Relaxed structures from a DFT study of an adlayer of MeCp on Si-terminated PtSi(011) (axes b < a < c)

They can include metastable forms and reference structures, such as a clean host or a free molecule. Learned potentials proposed many of the starting structures, and made any amorphous part.

A slab (C30H35Pt48Si48), relaxed in rev-vdW-DF2 with the first 48 atoms held:
161
Lattice="13.2958 0 0 -5.9615 11.8844 0 0 0 27.5" pbc="T T F"
Si 6.135 1.099 6
Si 12.101 1.52 6
Si 1.321 4.07 6
Si 7.286 4.491 6
Si -3.494 7.041 6
Si 2.472 7.462 6
Si 4.988 10.012 6
Si -2.342 10.433 6
Pt 3.877 0.831 6.859
Pt 8.06 2.352 6.859
Pt -0.938 3.802 6.859
Pt 3.245 5.323 6.859
Pt 7.544 6.773 6.859
Pt -1.569 8.294 6.859
Pt 2.729 9.744 6.859
Pt 6.912 11.265 6.859
Pt 10.164 0.376 7.21
Pt 1.167 1.826 7.21
Pt 5.35 3.347 7.21
Pt 9.648 4.797 7.21
Pt 0.535 6.318 7.21
Pt 4.834 7.768 7.21
Pt -4.279 9.289 7.21
Pt 0.019 10.739 7.21
Si 7.906 0.108 8.069
Si 10.422 2.658 8.069
Si 3.091 3.079 8.069
Si 5.607 5.629 8.069
Si -1.723 6.051 8.069
Si 0.793 8.601 8.069
Si 6.758 9.022 8.069
Si -4.021 11.572 8.069
Si 4.608 0.151 9.099
Si 7.124 2.701 9.099
Si -0.206 3.122 9.099
Si 2.31 5.672 9.099
Si 8.275 6.093 9.099
Si -2.505 8.643 9.099
Si 3.461 9.065 9.099
Si 5.977 11.615 9.099
Pt 0.567 0.984 9.958
Pt 4.866 2.433 9.958
Pt 9.049 3.955 9.958
Pt 0.051 5.405 9.958
Pt 4.234 6.926 9.958
Pt 8.533 8.376 9.958
Pt -0.58 9.897 9.958
Pt 3.719 11.347 9.958
Pt -3.269 10.869 10.246
Pt 6.951 0.472 10.27
Pt 11.174 1.947 10.269
Pt 2.129 3.445 10.275
Pt 6.364 4.925 10.255
Pt -2.714 6.397 10.311
Pt 1.543 7.887 10.256
Pt 5.792 9.379 10.266
Si 2.852 1.299 11.048
Si 8.934 1.648 11.101
Si -1.952 4.26 11.065
Si 4.129 4.619 11.092
Si 6.523 7.228 11.095
Si -0.707 7.589 11.076
Si 1.727 10.201 11.092
Si 7.774 10.565 11.092
Si -0.431 1.168 12.276
Si 5.539 1.661 12.282
Si 8.07 4.201 12.321
Si 0.724 4.556 12.268
Si 3.216 7.106 12.302
Si 9.188 7.577 12.277
Si -1.56 10.147 12.255
Si 4.346 10.512 12.298
Pt 0.856 6.876 13
Pt 5.191 8.304 13.025
Pt -3.906 9.89 12.994
Pt 0.413 11.362 13.042
Pt 3.598 0.411 13.104
Pt 10.513 0.923 13.062
Pt 1.556 2.374 13.077
Pt -1.228 3.342 13.114
Pt 5.726 3.946 13.067
Pt 7.846 1.922 13.218
Pt 3.014 4.824 13.181
Pt 10.043 5.461 13.185
Pt 7.239 6.362 13.204
Pt -1.793 7.899 13.179
Pt 2.413 9.275 13.22
Pt 6.646 10.777 13.224
Si 1.336 0.142 14.054
Si 3.821 2.708 14.12
Si 9.836 3.087 14.086
Si -0.978 5.651 14.056
Si 7.519 8.665 14.104
Si 0.126 9.138 14.089
Si 2.627 11.625 14.129
Si 4.961 6.078 14.16
C 10.16 5.308 15.437
C 2.27 9.323 15.45
C 6.844 10.748 15.483
H 1.812 6.409 15.579
H 4.185 1.01 15.752
H 9.448 6.076 15.75
H 2.929 8.517 15.787
H 5.833 11.001 15.816
C -5.348 11.751 15.829
C 4.15 2.106 15.94
C 9.82 3.875 15.855
C -1.667 5.537 15.857
C 0.798 9.191 15.898
C 7.369 9.38 15.909
C 2.704 10.733 15.871
H 6.387 2.446 16.129
H 4.829 4.782 16.106
C 4.787 5.89 16.086
H 0.253 0.821 16.244
H 8.834 3.762 16.338
H 3.731 10.777 16.276
H 2.085 4.891 16.428
H -1.497 6.508 16.357
H -3.346 7.998 16.404
H 0.561 8.225 16.374
H 6.631 8.755 16.435
C 2.176 5.984 16.534
H 10.858 1.271 16.554
C 5.409 2.542 16.599
C -1.311 4.33 16.649
H 6.982 6.26 16.58
C -4.374 10.971 16.643
C 10.998 3.41 16.662
C -4.663 9.652 16.656
H 2.026 2.276 16.774
C 3.581 6.379 16.828
C 5.94 6.451 16.841
C 0.566 10.375 16.766
C 1.636 11.2 16.81
C 3.09 2.448 16.932
H 8.092 1.39 17.089
H -0.334 4.193 17.116
H -3.48 11.416 17.088
C -3.819 8.565 17.226
C 11.043 2.065 17.302
H 1.502 6.314 17.34
H -0.357 10.533 17.329
C 7.783 0.51 17.677
H 12.018 1.875 17.774
C 5.129 3.047 17.833
H 8.887 7.847 17.819
C 4.015 7.162 17.861
C 5.465 7.209 17.867
H -3.015 8.967 17.859
C 3.681 2.993 18.028
H 10.262 1.964 18.073
H 6.867 0.765 18.224
H 8.591 0.319 18.405
H 7.12 3.587 18.455
H 3.369 7.653 18.59
H 6.066 7.752 18.598
C 6.092 3.581 18.843
H 3.169 3.354 18.921
H 5.833 4.611 19.13
H 6.078 2.972 19.764

A slab (C48H56Pt48Si48), relaxed in rev-vdW-DF2 with the first 48 atoms held:
200
Lattice="13.2958 0 0 -5.9615 11.8844 0 0 0 27.5" pbc="T T F"
Si 6.135 1.099 6
Si 12.101 1.52 6
Si 1.321 4.07 6
Si 7.286 4.491 6
Si -3.494 7.041 6
Si 2.472 7.462 6
Si 4.988 10.012 6
Si -2.342 10.433 6
Pt 3.877 0.831 6.859
Pt 8.06 2.352 6.859
Pt -0.938 3.802 6.859
Pt 3.245 5.323 6.859
Pt 7.544 6.773 6.859
Pt -1.569 8.294 6.859
Pt 2.729 9.744 6.859
Pt 6.912 11.265 6.859
Pt 10.164 0.376 7.21
Pt 1.167 1.826 7.21
Pt 5.35 3.347 7.21
Pt 9.648 4.797 7.21
Pt 0.535 6.318 7.21
Pt 4.834 7.768 7.21
Pt -4.279 9.289 7.21
Pt 0.019 10.739 7.21
Si 7.906 0.108 8.069
Si 10.422 2.658 8.069
Si 3.091 3.079 8.069
Si 5.607 5.629 8.069
Si -1.723 6.051 8.069
Si 0.793 8.601 8.069
Si 6.758 9.022 8.069
Si -4.021 11.572 8.069
Si 4.608 0.151 9.099
Si 7.124 2.701 9.099
Si -0.206 3.122 9.099
Si 2.31 5.672 9.099
Si 8.275 6.093 9.099
Si -2.505 8.643 9.099
Si 3.461 9.065 9.099
Si 5.977 11.615 9.099
Pt 0.567 0.984 9.958
Pt 4.866 2.433 9.958
Pt 9.049 3.955 9.958
Pt 0.051 5.405 9.958
Pt 4.234 6.926 9.958
Pt 8.533 8.376 9.958
Pt -0.58 9.897 9.958
Pt 3.719 11.347 9.958
Pt 6.934 0.474 10.249
Pt 11.174 1.934 10.258
Pt 2.123 3.446 10.269
Pt 6.363 4.929 10.258
Pt -2.684 6.396 10.267
Pt 1.551 7.894 10.305
Pt 5.785 9.388 10.287
Pt -3.266 10.873 10.258
Si 2.846 1.301 11.081
Si 8.934 1.642 11.067
Si -1.944 4.24 11.114
Si 4.118 4.621 11.078
Si 6.506 7.245 11.072
Si -0.689 7.571 11.063
Si 1.71 10.217 11.069
Si 7.782 10.566 11.084
Si -0.466 1.21 12.314
Si 5.495 1.641 12.278
Si 8.024 4.179 12.268
Si 0.705 4.622 12.29
Si 3.198 7.141 12.307
Si 9.156 7.582 12.268
Si -1.603 10.118 12.258
Si 4.345 10.536 12.306
Pt 1.552 2.378 13.038
Pt 5.684 3.952 13.035
Pt -3.945 9.896 13.024
Pt 0.396 11.327 13.01
Pt 10.48 0.966 13.102
Pt 7.809 1.884 13.14
Pt 10.004 5.379 13.058
Pt 7.224 6.356 13.139
Pt -1.833 7.817 13.103
Pt 5.183 8.329 13.117
Pt 3.574 0.403 13.158
Pt 2.998 4.867 13.167
Pt 0.845 6.881 13.204
Pt 2.398 9.314 13.154
Pt 6.65 10.806 13.164
Pt -1.219 3.438 13.255
Si 1.31 0.141 14.136
Si 3.823 2.738 14.138
Si 9.716 3.176 14.093
Si 4.96 6.096 14.143
Si 7.47 8.68 14.123
Si 0.091 9.139 14.077
Si -1.078 5.742 14.228
Si 2.611 11.621 14.171
H 6.361 1.544 15.506
H -1.226 2.784 15.474
C -0.612 3.691 15.578
H -3.304 7.438 15.649
H -1.711 8.937 15.564
H 11.97 0.293 15.822
H 8.197 2.839 15.818
H 2.789 8.115 15.759
C -0.715 9.374 15.812
H 4.665 9.849 15.824
H 1.361 2.759 15.9
C 7.865 8.204 15.949
H 2 10.151 15.889
H -1.479 11.49 15.916
H 3.72 1.269 15.951
C 4.247 2.243 15.978
C 9.216 3.27 15.962
H 4.028 4.978 16.024
C 4.703 5.859 16.035
H 7.334 7.224 15.97
H -5.072 10.704 15.98
C 2.704 11.006 16.011
C -5.051 11.814 16.01
C 0.68 3.576 16.116
C -1.191 4.957 16.12
C 5.706 2.045 16.217
H 6.654 4.745 16.308
H -2.271 5.028 16.307
H 8.559 5.427 16.341
C -3.993 7.99 16.287
C 12.864 0.419 16.429
H 2.037 6.722 16.503
C 4.014 10.444 16.464
C -0.999 10.68 16.453
H 10.279 1.378 16.665
C 9.019 4.53 16.743
C 5.986 5.503 16.694
C 2.791 7.505 16.68
H 0.269 7.571 16.726
C 9.941 2.38 16.912
C 4.108 6.897 16.926
C -0.089 8.578 16.886
C 1.795 0.311 17.144
C 0.863 4.578 17.091
C 7.347 8.987 17.107
H 7.221 0.385 17.238
C 3.794 2.935 17.22
C -0.297 5.337 17.2
H 6.311 9.292 17.206
C 2.208 11.749 17.207
H -3.136 11.868 17.238
C 6.035 2.563 17.429
H 2.756 3.108 17.463
H 2.475 8.143 17.515
C -3.74 8.547 17.502
C -0.323 1.001 17.649
H 1.726 4.693 17.746
C 6.108 6.228 17.838
C -0.672 10.613 17.777
C 4.187 10.758 17.773
H 7.031 2.577 17.877
C 9.443 4.337 18.026
C 4.945 7.08 17.985
H -2.774 8.568 18.011
C 8.333 9.134 18.037
C -0.062 9.315 18.024
C 1.055 0.931 18.107
C 10.045 3.015 18.11
C 4.839 3.087 18.077
H 12.166 1.461 18.217
C 3.058 11.545 18.249
H -1.486 6.81 18.258
C -0.668 6.102 18.422
H 5.039 10.481 18.396
H 4.535 0.618 18.505
H 6.946 6.195 18.53
H 4.766 7.766 18.815
H 9.168 6.301 18.878
H 0.191 6.632 18.859
C -0.92 11.601 18.867
H 10.493 2.611 19.019
H 0.335 9.004 18.994
C 9.312 5.26 19.196
H -1.008 5.368 19.175
H 5.986 0.029 19.343
C 1.503 1.436 19.44
C 8.215 9.709 19.412
H 1.305 2.518 19.536
C 4.791 3.581 19.486
H 7.284 10.281 19.532
H 2.576 1.272 19.603
H -4.237 10.377 19.642
C 8.868 0.136 19.659
H 8.117 0.935 19.739
H 3.813 4.02 19.727
H 5.562 4.345 19.666
H -1.539 11.145 19.659
H 8.45 4.969 19.822
H 10.197 5.214 19.848
H 9.821 0.523 20.054
H 4.979 2.755 20.195
H 8.222 8.906 20.17
H 0.948 0.942 20.256
H 2.599 11.198 20.328

A slab (C48H56Pt48Si48), relaxed in rev-vdW-DF2 with the first 48 atoms held:
200
Lattice="13.2958 0 0 -5.9615 11.8844 0 0 0 27.5" pbc="T T F"
Si 6.135 1.099 6
Si 12.101 1.52 6
Si 1.321 4.07 6
Si 7.286 4.491 6
Si -3.494 7.041 6
Si 2.472 7.462 6
Si 4.988 10.012 6
Si -2.342 10.433 6
Pt 3.877 0.831 6.859
Pt 8.06 2.352 6.859
Pt -0.938 3.802 6.859
Pt 3.245 5.323 6.859
Pt 7.544 6.773 6.859
Pt -1.569 8.294 6.859
Pt 2.729 9.744 6.859
Pt 6.912 11.265 6.859
Pt 10.164 0.376 7.21
Pt 1.167 1.826 7.21
Pt 5.35 3.347 7.21
Pt 9.648 4.797 7.21
Pt 0.535 6.318 7.21
Pt 4.834 7.768 7.21
Pt -4.279 9.289 7.21
Pt 0.019 10.739 7.21
Si 7.906 0.108 8.069
Si 10.422 2.658 8.069
Si 3.091 3.079 8.069
Si 5.607 5.629 8.069
Si -1.723 6.051 8.069
Si 0.793 8.601 8.069
Si 6.758 9.022 8.069
Si -4.021 11.572 8.069
Si 4.608 0.151 9.099
Si 7.124 2.701 9.099
Si -0.206 3.122 9.099
Si 2.31 5.672 9.099
Si 8.275 6.093 9.099
Si -2.505 8.643 9.099
Si 3.461 9.065 9.099
Si 5.977 11.615 9.099
Pt 0.567 0.984 9.958
Pt 4.866 2.433 9.958
Pt 9.049 3.955 9.958
Pt 0.051 5.405 9.958
Pt 4.234 6.926 9.958
Pt 8.533 8.376 9.958
Pt -0.58 9.897 9.958
Pt 3.719 11.347 9.958
Pt 6.936 0.469 10.261
Pt 11.181 1.951 10.275
Pt 2.122 3.445 10.276
Pt 6.364 4.925 10.254
Pt -2.694 6.412 10.261
Pt 1.553 7.894 10.283
Pt 5.786 9.387 10.28
Pt -3.262 10.87 10.263
Si 2.844 1.301 11.079
Si 8.94 1.637 11.074
Si -1.962 4.27 11.072
Si 4.12 4.618 11.083
Si 6.509 7.242 11.07
Si -0.684 7.574 11.072
Si 1.705 10.211 11.078
Si 7.792 10.556 11.08
Si -0.445 1.183 12.294
Si 5.503 1.617 12.28
Si 8.048 4.157 12.284
Si 0.697 4.596 12.299
Si 3.209 7.134 12.306
Si 9.18 7.573 12.281
Si -1.598 10.099 12.277
Si 4.343 10.527 12.303
Pt 5.691 3.928 13.031
Pt 3.563 0.397 13.146
Pt 10.486 0.943 13.102
Pt 7.819 1.871 13.145
Pt 1.538 2.38 13.09
Pt -1.244 3.357 13.135
Pt 10.033 5.359 13.06
Pt 7.247 6.336 13.123
Pt 0.86 6.886 13.137
Pt -1.81 7.798 13.129
Pt 5.196 8.318 13.103
Pt -3.946 9.887 13.051
Pt 6.653 10.792 13.148
Pt 0.39 11.306 13.05
Pt 3.006 4.857 13.172
Pt 2.401 9.31 13.159
Si 3.81 2.712 14.135
Si 9.779 3.152 14.115
Si 4.992 6.076 14.131
Si 7.47 8.662 14.119
Si 0.101 9.104 14.122
Si 1.299 0.144 14.154
Si -1.018 5.648 14.18
Si 2.625 11.626 14.175
H 12.08 1.267 15.583
H 6.268 1.393 15.6
H -3.353 7.407 15.633
H 1.24 4.014 15.688
H -1.571 8.632 15.705
H 8.146 2.918 15.776
H 3.112 8.226 15.754
H 4.915 10.173 15.801
C 9.195 3.263 15.94
C 7.836 8.207 15.944
C -0.668 9.257 15.889
H 2.226 10.077 15.878
H -1.785 11.229 15.897
C 0.714 0.121 15.98
H 3.595 1.248 15.97
C 4.168 2.199 15.963
H -1.411 4.111 15.958
C -0.78 5.028 16.007
C 4.822 5.85 16.024
H 7.301 7.228 15.986
C 2.805 11.021 16.003
H 7.637 10.972 16.021
H 4.105 5 16.056
H 6.73 4.643 16.25
C -0.376 1.103 16.253
C 5.608 1.949 16.263
C 0.617 4.615 16.348
C 9.27 7.973 16.276
H 8.719 5.455 16.373
H 2.243 6.879 16.463
C -1.151 10.546 16.456
C 4.18 10.643 16.453
H 10.147 1.285 16.575
C 9.122 4.518 16.743
C 6.099 5.422 16.657
C 3.037 7.612 16.669
C 9.86 2.293 16.855
C 4.301 6.91 16.935
H 0.601 7.693 16.916
C 0.109 8.649 16.998
C 1.631 0.271 17.148
C 3.696 2.985 17.139
C 7.34 9.015 17.092
H 7.152 0.165 17.24
C -1.213 5.818 17.199
H 6.304 9.317 17.211
C 2.202 11.661 17.211
H 2.656 3.252 17.287
H -2.183 6.294 17.29
H -3.475 11.506 17.318
C -0.122 1.716 17.434
C 5.909 2.506 17.464
H 2.74 8.263 17.502
C -3.755 8.528 17.486
C 0.906 5.063 17.596
C 6.261 6.106 17.82
C -0.778 10.624 17.766
C 4.297 10.938 17.774
H -0.734 2.486 17.9
C 1.1 1.18 18.016
H 6.888 2.496 17.951
C 4.713 3.119 18.036
C 9.557 4.263 18.009
C 5.148 7.019 17.997
H -2.789 8.519 17.997
C 8.333 9.149 18.018
C 10.043 2.891 18.059
H 1.847 4.928 18.132
C -0.236 5.781 18.145
C 0.036 9.457 18.082
C 3.06 11.538 18.259
H 4.217 0.57 18.387
H 5.18 10.775 18.393
H 7.099 6.003 18.508
H 5.015 7.696 18.841
C -1.138 11.64 18.796
H 10.483 2.429 18.944
H 9.33 6.208 18.921
H 0.501 9.284 19.053
H 5.726 0.203 19.245
C 9.546 5.167 19.199
C 1.561 1.559 19.386
C 4.643 3.675 19.422
C 8.232 9.75 19.382
H 1.65 2.654 19.485
C -0.252 6.369 19.518
H 7.292 10.307 19.51
H 2.527 1.112 19.647
H 3.747 4.295 19.57
H 5.524 4.292 19.649
H -4.231 10.443 19.58
H -1.695 11.161 19.621
C 8.78 0.05 19.68
H 10.514 5.141 19.722
H -1.123 7.019 19.674
H 0.658 6.963 19.702
H 7.926 0.736 19.767
H 8.783 4.84 19.927
H 9.662 0.547 20.114
H 0.82 1.237 20.139
H 4.615 2.858 20.164
H 8.273 8.966 20.158
H -0.27 5.577 20.287
H 2.608 11.053 20.31

A slab (C48H56Pt48Si48), relaxed in rev-vdW-DF2 with the first 48 atoms held:
200
Lattice="13.2958 0 0 -5.9615 11.8844 0 0 0 27.5" pbc="T T F"
Si 6.135 1.099 6
Si 12.101 1.52 6
Si 1.321 4.07 6
Si 7.286 4.491 6
Si -3.494 7.041 6
Si 2.472 7.462 6
Si 4.988 10.012 6
Si -2.342 10.433 6
Pt 3.877 0.831 6.859
Pt 8.06 2.352 6.859
Pt -0.938 3.802 6.859
Pt 3.245 5.323 6.859
Pt 7.544 6.773 6.859
Pt -1.569 8.294 6.859
Pt 2.729 9.744 6.859
Pt 6.912 11.265 6.859
Pt 10.164 0.376 7.21
Pt 1.167 1.826 7.21
Pt 5.35 3.347 7.21
Pt 9.648 4.797 7.21
Pt 0.535 6.318 7.21
Pt 4.834 7.768 7.21
Pt -4.279 9.289 7.21
Pt 0.019 10.739 7.21
Si 7.906 0.108 8.069
Si 10.422 2.658 8.069
Si 3.091 3.079 8.069
Si 5.607 5.629 8.069
Si -1.723 6.051 8.069
Si 0.793 8.601 8.069
Si 6.758 9.022 8.069
Si -4.021 11.572 8.069
Si 4.608 0.151 9.099
Si 7.124 2.701 9.099
Si -0.206 3.122 9.099
Si 2.31 5.672 9.099
Si 8.275 6.093 9.099
Si -2.505 8.643 9.099
Si 3.461 9.065 9.099
Si 5.977 11.615 9.099
Pt 0.567 0.984 9.958
Pt 4.866 2.433 9.958
Pt 9.049 3.955 9.958
Pt 0.051 5.405 9.958
Pt 4.234 6.926 9.958
Pt 8.533 8.376 9.958
Pt -0.58 9.897 9.958
Pt 3.719 11.347 9.958
Pt 6.931 0.474 10.257
Pt 11.183 1.96 10.279
Pt 2.125 3.443 10.284
Pt 6.366 4.926 10.264
Pt -2.691 6.412 10.266
Pt 1.547 7.889 10.268
Pt 5.792 9.387 10.275
Pt -3.263 10.864 10.271
Si 2.838 1.296 11.081
Si 8.937 1.641 11.063
Si -1.957 4.276 11.097
Si 4.127 4.614 11.085
Si 6.512 7.239 11.075
Si -0.691 7.574 11.081
Si 1.702 10.211 11.05
Si 7.796 10.558 11.087
Si -0.454 1.205 12.291
Si 5.494 1.618 12.275
Si 8.056 4.173 12.279
Si 0.705 4.588 12.303
Si 3.22 7.106 12.294
Si 9.17 7.581 12.296
Si -1.621 10.1 12.283
Si 4.348 10.532 12.284
Pt 0.388 11.307 13.028
Pt 3.536 0.384 13.145
Pt 10.472 0.953 13.075
Pt 7.816 1.875 13.132
Pt 1.532 2.367 13.112
Pt 5.706 3.926 13.067
Pt 10.043 5.382 13.074
Pt 7.231 6.333 13.14
Pt 0.863 6.885 13.097
Pt -1.815 7.812 13.15
Pt 5.19 8.312 13.08
Pt 2.415 9.298 13.105
Pt -3.971 9.89 13.103
Pt 6.641 10.81 13.143
Pt -1.232 3.39 13.182
Pt 3.022 4.838 13.17
Si 3.843 2.687 14.117
Si 9.78 3.171 14.09
Si 7.427 8.672 14.104
Si 0.14 9.106 14.068
Si 2.606 11.607 14.148
Si 1.246 0.162 14.23
Si 4.996 6.07 14.192
Si -0.997 5.699 14.259
H 11.858 1.203 15.359
H 1.157 3.895 15.408
H 2.564 7.287 15.46
H 6.462 1.441 15.632
H 8.025 3.24 15.612
H 5.054 10.38 15.591
H -1.324 8.5 15.732
H 3.828 1.028 15.759
H 7.285 7.114 15.82
H 2.422 9.911 15.792
C 4.274 2.04 15.883
C 9.11 3.327 15.867
H -3.425 7.717 15.915
C 7.647 8.16 15.931
C -0.414 9.128 15.893
C 2.871 10.923 15.941
C 0.493 0.195 16.044
H 3.922 5.034 16.028
C 4.379 6.05 16.029
C 12.654 1.169 16.095
H -1.415 4.297 16.126
C -0.656 5.108 16.109
H 7.461 11.031 16.105
C 0.731 4.532 16.179
C 3.322 7.085 16.21
H -1.494 11.083 16.248
H 9.692 1.186 16.348
C 5.706 1.891 16.272
C 4.305 10.721 16.302
H 8.95 5.509 16.458
C 9.029 8.121 16.472
H 0.977 7.471 16.576
C 9.491 2.179 16.725
C -0.865 10.31 16.672
C 9.209 4.503 16.774
H 6.715 4.741 16.75
C 0.474 8.395 16.825
C 6.851 8.803 17.008
H 5.779 8.934 16.955
C 3.647 2.666 17.072
C -0.52 1.937 17.207
H 2.576 2.806 17.155
H -3.302 10.754 17.185
C 2.265 11.444 17.204
C 1.26 0.488 17.304
C 5.193 6.147 17.29
H 1.228 11.741 17.29
C 1.304 4.886 17.36
C -0.782 5.845 17.428
C 3.478 7.672 17.426
C 5.86 2.342 17.544
H -1.2 2.723 17.526
H -1.802 7.716 17.468
C 6.447 5.414 17.571
H -2.864 6.325 17.64
C 4.465 10.993 17.621
H 2.313 4.66 17.69
H 7.271 6.128 17.724
C -4.291 8.615 17.737
H 3.319 0.385 17.847
H 2.871 8.477 17.831
C -3.53 11.623 17.807
C -1.881 6.709 17.9
C 0.63 1.503 17.958
C 9.673 2.627 17.991
C 9.445 4.06 18.045
C 0.44 9.017 18.027
C -0.408 10.195 17.954
H 6.798 2.336 18.104
C 4.573 2.812 18.059
C 0.356 5.629 18.141
C 4.599 7.064 18.101
C 7.654 9.029 18.086
H 5.402 10.948 18.173
C 3.192 11.386 18.201
H -3.442 8.697 18.415
H 6.4 4.81 18.489
H 9.969 2.027 18.85
H -3.697 11.265 18.836
H 5.146 0.228 18.883
H 0.938 1.914 18.923
H 0.945 8.689 18.938
H -1.823 6.836 18.991
H 0.542 6.029 19.14
H 4.955 7.336 19.097
H 9.058 5.832 19.243
C -0.644 11.062 19.152
C 9.394 4.793 19.349
C 7.266 9.553 19.434
C 4.315 3.279 19.457
H 7.478 10.632 19.527
H 4.717 4.289 19.637
H 6.195 9.408 19.632
H 3.237 3.312 19.669
H -1.522 10.716 19.724
C 2.987 11.662 19.658
H 8.122 0.483 19.828
H 10.379 4.797 19.846
H 0.218 11.015 19.832
H 8.696 4.279 20.032
H 9.857 0.192 20.122
H 4.787 2.605 20.192
H 7.832 9.042 20.229
H 2.75 10.734 20.207
